Relaxed structures from a DFT study of Ti(OiPr)4 adsorbed on Ru(0001), with a quarter layer of O in hcp hollows (2×2)

They can include metastable forms and reference structures, such as a clean host or a free molecule. Learned potentials proposed many of the starting structures, and made any amorphous part.

A slab (C12H28O11Ru112Ti), relaxed in r2SCAN+rVV10 with the first 56 atoms held:
164
Lattice="14.2712 0 0 -7.1356 12.3592 0 0 0 31" pbc="T T F"
Ru 4.077 0.589 5
Ru 11.213 0.589 5
Ru -0.51 1.471 5
Ru 6.626 1.471 5
Ru 2.039 2.354 5
Ru 9.174 2.354 5
Ru 4.587 3.237 5
Ru 11.723 3.237 5
Ru 0 4.12 5
Ru 7.136 4.12 5
Ru 2.548 5.003 5
Ru 9.684 5.003 5
Ru -2.039 5.885 5
Ru 5.097 5.885 5
Ru 0.51 6.768 5
Ru 7.645 6.768 5
Ru -4.077 7.651 5
Ru 3.058 7.651 5
Ru -1.529 8.534 5
Ru 5.607 8.534 5
Ru 1.019 9.416 5
Ru 8.155 9.416 5
Ru -3.568 10.299 5
Ru 3.568 10.299 5
Ru -1.019 11.182 5
Ru 6.116 11.182 5
Ru -5.606 12.065 5
Ru 1.529 12.065 5
Ru 5.606 0.294 7.126
Ru 12.742 0.294 7.126
Ru 1.019 1.177 7.126
Ru 8.155 1.177 7.126
Ru 3.568 2.06 7.126
Ru 10.703 2.06 7.126
Ru -1.019 2.943 7.126
Ru 6.116 2.943 7.126
Ru 1.529 3.825 7.126
Ru 8.665 3.825 7.126
Ru 4.077 4.708 7.126
Ru 11.213 4.708 7.126
Ru -0.51 5.591 7.126
Ru 6.626 5.591 7.126
Ru 2.039 6.474 7.126
Ru 9.174 6.474 7.126
Ru -2.549 7.357 7.126
Ru 4.587 7.357 7.126
Ru 0 8.239 7.126
Ru 7.136 8.239 7.126
Ru -4.587 9.122 7.126
Ru 2.548 9.122 7.126
Ru -2.039 10.005 7.126
Ru 5.097 10.005 7.126
Ru 0.51 10.888 7.126
Ru 7.645 10.888 7.126
Ru -4.077 11.771 7.126
Ru 3.058 11.771 7.126
Ru 4.079 0.584 9.218
Ru 9.174 2.351 9.216
Ru -0.002 4.122 9.224
Ru 5.094 5.887 9.216
Ru 0.484 6.759 9.231
Ru -4.065 7.644 9.245
Ru 1.025 9.415 9.211
Ru 6.114 11.178 9.218
Ru 11.226 0.606 9.279
Ru 6.638 1.441 9.279
Ru -0.541 1.474 9.277
Ru 2.053 2.374 9.272
Ru 4.562 3.243 9.273
Ru 11.728 3.205 9.281
Ru 7.151 4.138 9.273
Ru 2.563 4.967 9.262
Ru 9.653 5.006 9.275
Ru -2.03 5.912 9.291
Ru 7.646 6.737 9.269
Ru 3.08 7.68 9.261
Ru -1.544 8.508 9.277
Ru 5.575 8.543 9.283
Ru 8.168 9.441 9.272
Ru -3.58 10.301 9.283
Ru 3.574 10.271 9.273
Ru -1.009 11.193 9.274
Ru -5.599 12.038 9.276
Ru 1.502 12.073 9.271
Ru 1.018 1.176 11.271
Ru 6.115 2.94 11.271
Ru 11.208 4.702 11.298
Ru -0.499 5.645 11.326
Ru 9.086 6.405 11.347
Ru 2.05 6.475 11.258
Ru 0.011 8.195 11.263
Ru 7.128 8.238 11.269
Ru -2.011 10 11.34
Ru 3.049 11.756 11.274
Ru 5.708 0.287 11.362
Ru 12.71 0.372 11.373
Ru 8.099 1.101 11.375
Ru 10.791 2.028 11.37
Ru 3.537 2.16 11.355
Ru -1.077 2.858 11.365
Ru 1.627 3.798 11.362
Ru 8.626 3.9 11.361
Ru 4.028 4.638 11.361
Ru 6.715 5.572 11.369
Ru 4.556 7.449 11.368
Ru 2.602 9.117 11.384
Ru -4.641 9.209 11.351
Ru 5.028 9.938 11.378
Ru 7.734 10.869 11.369
Ru 0.486 10.953 11.369
Ru -4.143 11.712 11.36
Ru -2.429 7.316 11.508
O 4.087 0.627 12.465
O 9.173 2.348 12.505
O 0 4.106 12.504
O 5.094 5.893 12.501
O -4.178 7.662 12.483
O 6.111 11.172 12.503
O 0.883 9.389 12.707
H 11.611 4.431 13.199
H 2.238 6.472 13.18
O -1.825 9.908 13.425
H -3.527 11.021 13.614
O -1.811 7.175 13.696
H 10.362 5.613 13.874
Ti -0.425 8.546 13.995
C 11.283 5.067 14.068
C 2.05 6.655 14.31
H 3.181 8.495 14.286
C -2.76 10.606 14.285
H -1.445 12.321 14.315
H -0.906 5.461 14.393
O 0.841 7.288 14.444
H 1.242 4.663 14.527
C -1.862 5.984 14.505
H 4.159 7.04 14.549
H -3.922 8.829 14.666
H 11.083 4.303 14.823
H 2.997 4.773 14.753
C 3.206 7.52 14.777
C 2.045 5.274 14.939
C -2.08 11.758 15.002
C -3.472 9.652 15.224
H 4.297 0.08 15.393
H 2.089 10.331 15.44
O -0.336 9.323 15.622
H -4.264 10.197 15.742
H -1.467 11.39 15.823
H 3.132 7.668 15.858
H 1.902 5.375 16.018
C -2.049 6.365 15.966
H -2.785 9.252 15.968
H -3.022 6.833 16.121
H -1.271 7.056 16.29
C 1.602 10.49 16.403
H 1.094 11.457 16.374
H -1.987 5.469 16.588
H 1.122 8.414 16.714
C 0.6 9.382 16.683
H 2.369 10.522 17.179
C -0.151 9.591 17.987
H -0.677 10.548 17.975
H -0.883 8.797 18.143
H 0.544 9.59 18.829

A slab (C12H28O11Ru112Ti), relaxed in r2SCAN+rVV10 with the first 56 atoms held:
164
Lattice="14.2712 0 0 -7.1356 12.3592 0 0 0 31" pbc="T T F"
Ru 4.077 0.589 5
Ru 11.213 0.589 5
Ru -0.51 1.471 5
Ru 6.626 1.471 5
Ru 2.039 2.354 5
Ru 9.174 2.354 5
Ru 4.587 3.237 5
Ru 11.723 3.237 5
Ru 0 4.12 5
Ru 7.136 4.12 5
Ru 2.548 5.003 5
Ru 9.684 5.003 5
Ru -2.039 5.885 5
Ru 5.097 5.885 5
Ru 0.51 6.768 5
Ru 7.645 6.768 5
Ru -4.077 7.651 5
Ru 3.058 7.651 5
Ru -1.529 8.534 5
Ru 5.607 8.534 5
Ru 1.019 9.416 5
Ru 8.155 9.416 5
Ru -3.568 10.299 5
Ru 3.568 10.299 5
Ru -1.019 11.182 5
Ru 6.116 11.182 5
Ru -5.606 12.065 5
Ru 1.529 12.065 5
Ru 5.606 0.294 7.126
Ru 12.742 0.294 7.126
Ru 1.019 1.177 7.126
Ru 8.155 1.177 7.126
Ru 3.568 2.06 7.126
Ru 10.703 2.06 7.126
Ru -1.019 2.943 7.126
Ru 6.116 2.943 7.126
Ru 1.529 3.825 7.126
Ru 8.665 3.825 7.126
Ru 4.077 4.708 7.126
Ru 11.213 4.708 7.126
Ru -0.51 5.591 7.126
Ru 6.626 5.591 7.126
Ru 2.039 6.474 7.126
Ru 9.174 6.474 7.126
Ru -2.549 7.357 7.126
Ru 4.587 7.357 7.126
Ru 0 8.239 7.126
Ru 7.136 8.239 7.126
Ru -4.587 9.122 7.126
Ru 2.548 9.122 7.126
Ru -2.039 10.005 7.126
Ru 5.097 10.005 7.126
Ru 0.51 10.888 7.126
Ru 7.645 10.888 7.126
Ru -4.077 11.771 7.126
Ru 3.058 11.771 7.126
Ru 4.077 0.585 9.218
Ru 11.229 0.587 9.244
Ru 9.153 2.356 9.188
Ru 11.741 3.23 9.247
Ru 0.004 4.115 9.227
Ru 5.096 5.884 9.216
Ru -4.079 7.646 9.222
Ru 1.02 9.416 9.222
Ru 6.119 11.18 9.223
Ru 6.629 1.442 9.277
Ru -0.532 1.474 9.277
Ru 2.062 2.373 9.282
Ru 4.562 3.24 9.279
Ru 7.147 4.141 9.274
Ru 2.56 4.973 9.279
Ru 9.666 5.007 9.281
Ru -2.035 5.892 9.291
Ru 7.653 6.737 9.281
Ru 0.481 6.772 9.279
Ru 3.075 7.672 9.28
Ru -1.52 8.501 9.277
Ru 5.577 8.536 9.279
Ru 8.175 9.436 9.274
Ru -3.593 10.305 9.276
Ru 3.567 10.284 9.291
Ru -1 11.202 9.283
Ru -5.593 12.033 9.277
Ru 1.508 12.063 9.282
Ru 10.755 2.051 11.233
Ru 12.719 0.368 11.348
Ru 1.024 1.171 11.295
Ru 6.122 2.94 11.276
Ru 2.038 6.473 11.277
Ru 7.135 8.235 11.274
Ru -2.036 10.001 11.275
Ru 3.068 11.836 11.345
Ru 5.705 0.279 11.379
Ru 8.095 1.119 11.371
Ru 3.551 2.144 11.37
Ru -1.067 2.877 11.354
Ru 1.637 3.815 11.368
Ru 8.625 3.896 11.365
Ru 4.026 4.642 11.374
Ru 11.191 4.645 11.352
Ru 6.719 5.567 11.376
Ru -0.533 5.677 11.366
Ru 9.111 6.412 11.369
Ru -2.458 7.344 11.37
Ru 4.56 7.443 11.372
Ru -0.063 8.162 11.368
Ru 2.636 9.097 11.372
Ru -4.616 9.212 11.366
Ru 5.043 9.928 11.362
Ru 7.748 10.855 11.362
Ru 0.476 10.967 11.373
Ru -4.125 11.7 11.367
O 4.084 0.586 12.508
O 0.011 4.117 12.493
O 5.103 5.886 12.506
O -4.079 7.667 12.492
O 1.013 9.401 12.496
O 6.126 11.174 12.486
O 9.232 2.339 12.588
H 0.998 1.615 13.293
O 10.496 0.053 13.402
O 11.136 4.084 13.421
H -2.648 6.031 13.793
H 3.379 10.4 13.763
Ti 10.922 2.042 13.87
H 9.116 5.708 13.874
H 0.382 0.106 14.101
H 1.072 11.302 14.102
C 0.715 1.131 14.259
O 12.673 1.805 14.251
C 11.166 5.197 14.343
C 3.216 11.321 14.344
C 9.764 5.605 14.75
H 1.637 1.133 14.844
H -0.086 3.031 14.82
H 7.688 3.185 14.778
C -0.366 1.976 14.918
C 1.811 11.305 14.905
H 5.274 11.403 14.964
H -1.196 4.702 15.208
H 7.445 1.503 15.256
H 9.785 6.569 15.261
O 10.063 2.191 15.435
H 9.313 4.866 15.409
C 4.283 11.388 15.418
C -2.218 4.895 15.535
H 1.654 10.412 15.514
H 1.649 12.187 15.519
C 7.678 2.502 15.63
H 4.157 12.279 16.035
H 11.681 4.029 16.087
H 4.205 10.509 16.062
H -2.207 5.755 16.208
C 9.021 2.518 16.34
H 6.885 2.81 16.314
C -0.514 1.624 16.391
H 13.599 0.553 16.52
H 9.226 3.538 16.689
H 12.907 2.156 16.821
H 0.387 1.912 16.935
H 8.839 0.583 17.327
C 9.088 1.617 17.564
H 10.09 1.642 17.995
H 8.381 1.973 18.316

A slab (C12H28O11Ru112Ti), relaxed in r2SCAN+rVV10 with the first 56 atoms held:
164
Lattice="14.2712 0 0 -7.1356 12.3592 0 0 0 31" pbc="T T F"
Ru 4.077 0.589 5
Ru 11.213 0.589 5
Ru -0.51 1.471 5
Ru 6.626 1.471 5
Ru 2.039 2.354 5
Ru 9.174 2.354 5
Ru 4.587 3.237 5
Ru 11.723 3.237 5
Ru 0 4.12 5
Ru 7.136 4.12 5
Ru 2.548 5.003 5
Ru 9.684 5.003 5
Ru -2.039 5.885 5
Ru 5.097 5.885 5
Ru 0.51 6.768 5
Ru 7.645 6.768 5
Ru -4.077 7.651 5
Ru 3.058 7.651 5
Ru -1.529 8.534 5
Ru 5.607 8.534 5
Ru 1.019 9.416 5
Ru 8.155 9.416 5
Ru -3.568 10.299 5
Ru 3.568 10.299 5
Ru -1.019 11.182 5
Ru 6.116 11.182 5
Ru -5.606 12.065 5
Ru 1.529 12.065 5
Ru 5.606 0.294 7.126
Ru 12.742 0.294 7.126
Ru 1.019 1.177 7.126
Ru 8.155 1.177 7.126
Ru 3.568 2.06 7.126
Ru 10.703 2.06 7.126
Ru -1.019 2.943 7.126
Ru 6.116 2.943 7.126
Ru 1.529 3.825 7.126
Ru 8.665 3.825 7.126
Ru 4.077 4.708 7.126
Ru 11.213 4.708 7.126
Ru -0.51 5.591 7.126
Ru 6.626 5.591 7.126
Ru 2.039 6.474 7.126
Ru 9.174 6.474 7.126
Ru -2.549 7.357 7.126
Ru 4.587 7.357 7.126
Ru 0 8.239 7.126
Ru 7.136 8.239 7.126
Ru -4.587 9.122 7.126
Ru 2.548 9.122 7.126
Ru -2.039 10.005 7.126
Ru 5.097 10.005 7.126
Ru 0.51 10.888 7.126
Ru 7.645 10.888 7.126
Ru -4.077 11.771 7.126
Ru 3.058 11.771 7.126
Ru 4.076 0.584 9.222
Ru 9.174 2.353 9.221
Ru 0.004 4.114 9.222
Ru -2.022 5.88 9.246
Ru 5.095 5.881 9.218
Ru -4.098 7.651 9.19
Ru -1.514 8.526 9.246
Ru 1.025 9.413 9.221
Ru 6.116 11.181 9.217
Ru 11.231 0.61 9.281
Ru 6.635 1.439 9.277
Ru -0.539 1.474 9.281
Ru 2.058 2.375 9.278
Ru 4.56 3.242 9.278
Ru 11.724 3.222 9.291
Ru 7.152 4.139 9.281
Ru 2.56 4.972 9.281
Ru 9.665 5 9.281
Ru 7.647 6.739 9.275
Ru 0.486 6.771 9.276
Ru 3.082 7.671 9.279
Ru 5.582 8.537 9.279
Ru 8.166 9.438 9.275
Ru -3.586 10.307 9.281
Ru 3.58 10.271 9.279
Ru -1.018 11.189 9.291
Ru -5.596 12.034 9.283
Ru 1.501 12.07 9.277
Ru -2.486 7.338 11.236
Ru 1.02 1.173 11.277
Ru 6.116 2.937 11.275
Ru -0.53 5.666 11.348
Ru 2.042 6.474 11.292
Ru -0.049 8.173 11.345
Ru 7.141 8.237 11.276
Ru 3.057 11.77 11.276
Ru 5.694 0.281 11.371
Ru 12.715 0.382 11.373
Ru 8.089 1.097 11.366
Ru 10.791 2.034 11.372
Ru 3.538 2.146 11.371
Ru -1.073 2.87 11.367
Ru 1.629 3.797 11.371
Ru 8.626 3.902 11.37
Ru 4.028 4.637 11.37
Ru 11.214 4.771 11.354
Ru 6.721 5.575 11.377
Ru 9.107 6.413 11.363
Ru 4.568 7.44 11.372
Ru 2.659 9.11 11.365
Ru -4.623 9.199 11.361
Ru -2.056 9.936 11.353
Ru 5.045 9.939 11.373
Ru 7.739 10.865 11.376
Ru 0.489 10.973 11.359
Ru -4.139 11.705 11.374
O 4.074 0.591 12.501
O 9.161 2.34 12.491
O 0.006 4.12 12.497
O 5.102 5.88 12.509
O 1.031 9.412 12.481
O 6.124 11.183 12.506
O -4.017 7.632 12.561
H 1.61 6.267 13.325
O -2.909 5.3 13.42
O -2.002 9.313 13.42
H 11.187 3.284 13.692
H -1.183 11.157 13.74
Ti -2.396 7.317 13.892
H 8.974 4.507 14.126
H -5.266 9.191 14.125
H 1.735 7.815 14.233
C 11.108 4.188 14.312
C 1.651 6.735 14.336
H -3.661 11.153 14.298
C -1.647 10.369 14.352
O -0.761 6.898 14.512
H 2.544 6.336 14.821
H -1.13 3.897 14.95
C 9.708 4.241 14.892
H 8.913 6.779 14.916
H 0.253 9.487 14.867
H 0.29 5.237 14.996
C -2.88 10.931 15.026
C 0.393 6.323 15.085
H 7.61 8.749 15.112
C 8.695 8.884 15.126
H 9.438 3.258 15.284
O -3.511 7.556 15.291
C -2.107 4.087 15.392
C -0.625 9.896 15.364
C 9.351 7.574 15.532
H -2.624 11.86 15.541
H 9.651 4.964 15.704
H -5.343 9.689 15.823
H -3.263 10.218 15.755
H -2.07 5.004 15.985
H -1.058 9.137 16.018
H -0.317 10.744 15.981
H 11.92 3.256 16.058
C 0.485 6.694 16.559
H 0.715 7.753 16.68
H 1.272 6.111 17.04
C 9.122 7.28 17.004
H -0.46 6.483 17.061
H 8.053 7.217 17.217
H 9.592 6.342 17.301
H 9.55 8.081 17.609

A slab (C12H28O11Ru112Ti), relaxed in r2SCAN+rVV10 with the first 56 atoms held:
164
Lattice="14.2712 0 0 -7.1356 12.3592 0 0 0 31" pbc="T T F"
Ru 4.077 0.589 5
Ru 11.213 0.589 5
Ru -0.51 1.471 5
Ru 6.626 1.471 5
Ru 2.039 2.354 5
Ru 9.174 2.354 5
Ru 4.587 3.237 5
Ru 11.723 3.237 5
Ru 0 4.12 5
Ru 7.136 4.12 5
Ru 2.548 5.003 5
Ru 9.684 5.003 5
Ru -2.039 5.885 5
Ru 5.097 5.885 5
Ru 0.51 6.768 5
Ru 7.645 6.768 5
Ru -4.077 7.651 5
Ru 3.058 7.651 5
Ru -1.529 8.534 5
Ru 5.607 8.534 5
Ru 1.019 9.416 5
Ru 8.155 9.416 5
Ru -3.568 10.299 5
Ru 3.568 10.299 5
Ru -1.019 11.182 5
Ru 6.116 11.182 5
Ru -5.606 12.065 5
Ru 1.529 12.065 5
Ru 5.606 0.294 7.126
Ru 12.742 0.294 7.126
Ru 1.019 1.177 7.126
Ru 8.155 1.177 7.126
Ru 3.568 2.06 7.126
Ru 10.703 2.06 7.126
Ru -1.019 2.943 7.126
Ru 6.116 2.943 7.126
Ru 1.529 3.825 7.126
Ru 8.665 3.825 7.126
Ru 4.077 4.708 7.126
Ru 11.213 4.708 7.126
Ru -0.51 5.591 7.126
Ru 6.626 5.591 7.126
Ru 2.039 6.474 7.126
Ru 9.174 6.474 7.126
Ru -2.549 7.357 7.126
Ru 4.587 7.357 7.126
Ru 0 8.239 7.126
Ru 7.136 8.239 7.126
Ru -4.587 9.122 7.126
Ru 2.548 9.122 7.126
Ru -2.039 10.005 7.126
Ru 5.097 10.005 7.126
Ru 0.51 10.888 7.126
Ru 7.645 10.888 7.126
Ru -4.077 11.771 7.126
Ru 3.058 11.771 7.126
Ru 4.079 0.59 9.223
Ru 9.169 2.344 9.23
Ru -0.002 4.119 9.218
Ru 5.097 5.881 9.213
Ru -4.079 7.647 9.216
Ru 3.084 7.664 9.25
Ru 1.016 9.419 9.236
Ru 6.115 11.18 9.215
Ru 11.218 0.595 9.293
Ru 6.638 1.443 9.262
Ru -0.539 1.477 9.277
Ru 2.052 2.379 9.271
Ru 4.555 3.245 9.274
Ru 11.731 3.204 9.276
Ru 7.156 4.142 9.27
Ru 2.553 4.974 9.275
Ru 9.656 5.007 9.274
Ru -2.024 5.901 9.277
Ru 7.657 6.739 9.272
Ru 0.475 6.764 9.268
Ru -1.525 8.506 9.273
Ru 5.584 8.535 9.27
Ru 8.175 9.435 9.271
Ru -3.593 10.301 9.278
Ru 3.573 10.281 9.278
Ru -1.004 11.196 9.273
Ru -5.598 12.034 9.268
Ru 1.511 12.057 9.3
Ru 5.657 0.311 11.341
Ru 1.019 1.177 11.267
Ru 6.111 2.953 11.263
Ru 11.209 4.704 11.272
Ru 2.043 6.487 11.278
Ru -0.076 8.144 11.349
Ru 7.141 8.235 11.267
Ru 2.655 9.077 11.319
Ru -2.041 9.998 11.283
Ru 12.727 0.383 11.36
Ru 8.096 1.145 11.351
Ru 10.796 2.053 11.369
Ru 3.52 2.166 11.363
Ru -1.08 2.872 11.371
Ru 1.608 3.81 11.373
Ru 8.633 3.923 11.37
Ru 4.02 4.64 11.365
Ru 6.724 5.573 11.366
Ru -0.545 5.667 11.372
Ru 9.119 6.408 11.37
Ru -2.462 7.336 11.372
Ru 4.574 7.438 11.352
Ru -4.616 9.202 11.367
Ru 5.056 9.917 11.353
Ru 7.748 10.863 11.36
Ru -4.152 11.7 11.356
Ru 3.072 11.741 11.374
Ru 0.447 11.01 11.48
O 3.996 0.608 12.489
O 9.172 2.368 12.504
O -0.009 4.119 12.513
O 5.107 5.887 12.492
O -4.074 7.648 12.509
O 6.135 11.162 12.474
O 1.046 9.298 12.564
H 2.406 6.946 13.286
H 5.87 0.241 13.498
H -1.92 10.196 13.65
O 0.403 11.462 13.597
O 3.21 11.491 13.574
H 11.947 0.379 13.796
Ti 1.874 10.257 14.135
C -0.776 11.94 14.235
C 2.371 7.233 14.399
H 0.215 7.456 14.44
O 2.617 8.598 14.484
C 4.108 12.22 14.46
H 9.938 1.57 14.579
C -1.72 10.802 14.554
H 0.786 5.802 14.677
H 4.457 6.775 14.7
H 5.418 10.524 14.693
H 3.374 5.389 14.889
C 0.994 6.849 14.909
H -2.681 11.176 14.91
H 7.358 1.278 15.089
C 3.485 6.459 15.076
C 10.473 0.897 15.25
H -1.288 10.134 15.301
C 4.871 11.23 15.316
C 6.679 0.486 15.41
H 5.753 0.946 15.763
H 11.172 1.487 15.847
H 9.758 0.419 15.922
O 1.505 10.525 15.883
H 5.585 11.764 15.947
H 0.95 6.983 15.993
H 4.19 10.674 15.964
H 3.442 6.64 16.153
H 0.006 12.294 16.226
H -0.236 8.732 16.798
H 2.25 8.976 16.976
C 1.593 9.846 17.124
C 0.213 9.375 17.554
H -0.445 10.231 17.718
H 3.192 11.117 17.858
C 2.202 10.779 18.16
H 1.564 11.656 18.295
H 0.281 8.811 18.487
H 2.29 10.267 19.119

The free adsorbate (C12H28O4Ti), relaxed in r2SCAN+rVV10:
45
C12H28O4Ti
Ti 0.13 0.091 -0.793
C -1.341 -2.425 1.29
C -1.442 -2.535 -0.222
C -2.88 -2.679 -0.692
O -0.869 -1.403 -0.836
H -0.301 -2.312 1.601
H -1.895 -1.551 1.639
H -1.755 -3.315 1.767
H -0.869 -3.411 -0.557
H -3.47 -1.823 -0.357
H -2.922 -2.722 -1.781
H -3.328 -3.589 -0.289
C 1.939 2.271 1.451
C 1.189 1.057 1.972
C 0.272 1.395 3.135
O 0.422 0.488 0.935
H 2.568 1.995 0.604
H 1.229 3.032 1.12
H 2.572 2.7 2.231
H 1.916 0.3 2.3
H -0.268 0.507 3.465
H 0.846 1.787 3.976
H -0.456 2.149 2.829
C -1.634 3.395 -0.543
C -1.868 2.254 -1.519
C -3.054 1.392 -1.116
O -0.697 1.473 -1.621
H -2.506 4.05 -0.492
H -1.441 2.993 0.455
H -0.77 3.986 -0.85
H -2.056 2.671 -2.518
H -3.976 1.977 -1.109
H -2.897 0.984 -0.113
H -3.173 0.558 -1.809
C 2.283 -2.504 -1.382
C 2.778 -1.098 -1.686
C 3.889 -0.666 -0.742
O 1.719 -0.167 -1.614
H 3.088 -3.232 -1.504
H 1.462 -2.773 -2.048
H 1.921 -2.56 -0.352
H 3.156 -1.07 -2.718
H 4.748 -1.335 -0.821
H 4.214 0.348 -0.976
H 3.527 -0.685 0.289

A slab (C12H28O11Ru112Ti), relaxed in rev-vdW-DF2 with the first 56 atoms held:
164
Lattice="14.3468 0 0 -7.1734 12.4247 0 0 0 31.1643" pbc="T T F"
Ru 4.099 0.592 5.027
Ru 11.272 0.592 5.027
Ru -0.513 1.479 5.027
Ru 6.661 1.479 5.027
Ru 2.05 2.366 5.027
Ru 9.223 2.366 5.027
Ru 4.611 3.254 5.027
Ru 11.785 3.254 5.027
Ru 0 4.142 5.027
Ru 7.174 4.142 5.027
Ru 2.562 5.029 5.027
Ru 9.735 5.029 5.027
Ru -2.05 5.916 5.027
Ru 5.124 5.916 5.027
Ru 0.513 6.804 5.027
Ru 7.686 6.804 5.027
Ru -4.099 7.692 5.027
Ru 3.074 7.692 5.027
Ru -1.537 8.579 5.027
Ru 5.637 8.579 5.027
Ru 1.024 9.466 5.027
Ru 8.198 9.466 5.027
Ru -3.587 10.354 5.027
Ru 3.587 10.354 5.027
Ru -1.024 11.241 5.027
Ru 6.148 11.241 5.027
Ru -5.636 12.129 5.027
Ru 1.537 12.129 5.027
Ru 5.636 0.296 7.164
Ru 12.809 0.296 7.164
Ru 1.024 1.183 7.164
Ru 8.198 1.183 7.164
Ru 3.587 2.071 7.164
Ru 10.76 2.071 7.164
Ru -1.024 2.959 7.164
Ru 6.148 2.959 7.164
Ru 1.537 3.845 7.164
Ru 8.711 3.845 7.164
Ru 4.099 4.733 7.164
Ru 11.272 4.733 7.164
Ru -0.513 5.621 7.164
Ru 6.661 5.621 7.164
Ru 2.05 6.508 7.164
Ru 9.223 6.508 7.164
Ru -2.562 7.396 7.164
Ru 4.611 7.396 7.164
Ru 0 8.283 7.164
Ru 7.174 8.283 7.164
Ru -4.611 9.17 7.164
Ru 2.561 9.17 7.164
Ru -2.05 10.058 7.164
Ru 5.124 10.058 7.164
Ru 0.513 10.946 7.164
Ru 7.686 10.946 7.164
Ru -4.099 11.833 7.164
Ru 3.074 11.833 7.164
Ru 4.1 0.588 9.268
Ru 11.285 0.608 9.327
Ru -0.543 1.482 9.324
Ru 6.672 1.451 9.324
Ru 2.062 2.386 9.318
Ru 9.222 2.364 9.267
Ru 11.79 3.224 9.328
Ru 4.587 3.26 9.319
Ru -0.003 4.144 9.272
Ru 7.188 4.159 9.32
Ru 2.576 4.996 9.31
Ru 9.705 5.033 9.322
Ru -2.041 5.943 9.339
Ru 5.121 5.918 9.266
Ru 0.487 6.795 9.281
Ru 7.686 6.775 9.316
Ru -4.086 7.685 9.296
Ru 3.095 7.719 9.31
Ru -1.552 8.555 9.329
Ru 5.606 8.587 9.329
Ru 1.03 9.466 9.261
Ru 8.21 9.49 9.319
Ru 3.592 10.329 9.32
Ru -3.597 10.355 9.331
Ru 6.145 11.238 9.269
Ru -1.016 11.25 9.322
Ru -5.63 12.104 9.322
Ru 1.512 12.137 9.318
Ru 1.023 1.183 11.333
Ru 6.147 2.957 11.333
Ru 2.06 6.509 11.321
Ru 0.01 8.238 11.33
Ru 7.165 8.282 11.33
Ru 3.065 11.82 11.336
Ru 5.736 0.291 11.418
Ru 12.777 0.374 11.433
Ru 8.143 1.111 11.433
Ru 10.846 2.041 11.429
Ru 3.555 2.17 11.414
Ru -1.08 2.879 11.425
Ru 1.63 3.819 11.42
Ru 8.672 3.919 11.421
Ru 4.05 4.666 11.419
Ru 11.266 4.727 11.355
Ru 6.746 5.603 11.428
Ru -0.502 5.672 11.385
Ru 9.136 6.441 11.407
Ru 4.581 7.487 11.425
Ru 2.61 9.168 11.442
Ru -4.667 9.256 11.41
Ru 5.056 9.993 11.436
Ru -2.024 10.054 11.41
Ru 7.771 10.928 11.428
Ru 0.492 11.009 11.425
Ru -4.165 11.777 11.418
Ru -2.443 7.352 11.572
O 4.108 0.631 12.53
O -4.202 7.704 12.55
O 9.222 2.362 12.572
O 0.001 4.13 12.575
O 5.12 5.925 12.567
O 6.142 11.233 12.569
O 0.891 9.448 12.768
H 11.611 4.511 13.294
H 2.237 6.478 13.278
O -1.843 9.966 13.495
H -3.562 11.074 13.68
O -1.829 7.229 13.798
H 10.39 5.679 14.046
Ti -0.425 8.598 14.076
C 11.324 5.125 14.2
C 2.051 6.675 14.413
H 3.238 8.494 14.391
C -2.79 10.662 14.359
H -1.476 12.393 14.398
H -0.921 5.494 14.474
O 0.853 7.35 14.527
H 1.177 4.697 14.643
C -1.875 6.032 14.611
H 4.178 7 14.663
H -3.953 8.869 14.738
H 2.943 4.763 14.889
C 3.231 7.512 14.888
H 11.152 4.338 14.951
C 1.997 5.297 15.059
C -2.118 11.821 15.083
C -3.503 9.7 15.298
H 2.088 10.464 15.37
H 4.283 0.079 15.47
O -0.318 9.405 15.698
H -4.306 10.249 15.817
H -1.508 11.457 15.917
H 3.158 7.664 15.976
H 1.845 5.413 16.144
C -2.022 6.411 16.084
H -2.814 9.302 16.054
H -2.996 6.887 16.269
H 1.099 11.618 16.3
H -1.226 7.101 16.396
C 1.63 10.655 16.351
H -1.949 5.505 16.703
C 0.663 9.536 16.721
H 1.215 8.575 16.77
H 2.432 10.737 17.1
H -0.588 10.729 18.036
C -0.038 9.777 18.054
H -0.749 8.968 18.272
H 0.7 9.819 18.868
